Relaxed structures: Pm-3m NiAl(110) on Pnma SnSe(100)

5 cells of NiAl(110) on 3 of SnSe(100), with [1-10] along [010]; the film is strained by +1.8% and −3.2% in the plane and +1.4% along its normal. The learned potential PET-MAD placed the film on the substrate, for up to three pairs of terminations. DFT then relaxed up to 6 Å on each side of the interface, with the rest of the substrate held and the rest of the film rigid, and the same atoms of each slab alone.

The strained slab of Pm-3m NiAl(110) alone (30 Al and 30 Ni atoms), relaxed in r2SCAN+rVV10:
60
Lattice="4.1122 0 0 0 13.8242 0 0 0 24" pbc="T T F"
Al 3.054 0.861 6.798
Al 3.054 3.626 6.798
Al 3.054 6.391 6.798
Al 3.054 9.156 6.798
Al 3.054 11.921 6.798
Ni 0.998 2.244 6.985
Ni 0.998 5.009 6.985
Ni 0.998 7.774 6.985
Ni 0.998 10.538 6.985
Ni 0.998 13.303 6.985
Al 0.998 0.861 8.926
Ni 3.054 2.244 8.932
Al 0.998 3.626 8.926
Ni 3.054 5.009 8.932
Al 0.998 6.391 8.926
Ni 3.054 7.774 8.932
Al 0.998 9.156 8.926
Ni 3.054 10.538 8.932
Al 0.998 11.921 8.926
Ni 3.054 13.303 8.932
Al 3.054 0.861 10.973
Ni 0.998 2.244 10.963
Al 3.054 3.626 10.973
Ni 0.998 5.009 10.963
Al 3.054 6.391 10.973
Ni 0.998 7.774 10.963
Al 3.054 9.156 10.973
Ni 0.998 10.538 10.963
Al 3.054 11.921 10.973
Ni 0.998 13.303 10.963
Al 0.998 0.862 13.015
Ni 3.054 2.244 13.025
Al 0.998 3.626 13.015
Ni 3.054 5.009 13.025
Al 0.998 6.391 13.015
Ni 3.054 7.773 13.025
Al 0.998 9.156 13.015
Ni 3.054 10.538 13.025
Al 0.998 11.921 13.015
Ni 3.054 13.303 13.025
Ni 1.001 2.244 15.021
Ni 1.001 5.008 15.021
Ni 1.001 7.773 15.021
Ni 1.001 10.538 15.021
Ni 1.001 13.303 15.021
Al 3.057 0.862 15.072
Al 3.057 3.626 15.072
Al 3.057 6.391 15.072
Al 3.057 9.156 15.072
Al 3.057 11.921 15.072
Ni 3.057 2.244 17.027
Ni 3.057 5.009 17.027
Ni 3.057 7.774 17.027
Ni 3.057 10.538 17.027
Ni 3.057 13.303 17.027
Al 1.001 0.863 17.159
Al 1.001 3.627 17.159
Al 1.001 6.392 17.159
Al 1.001 9.157 17.159
Al 1.001 11.922 17.159
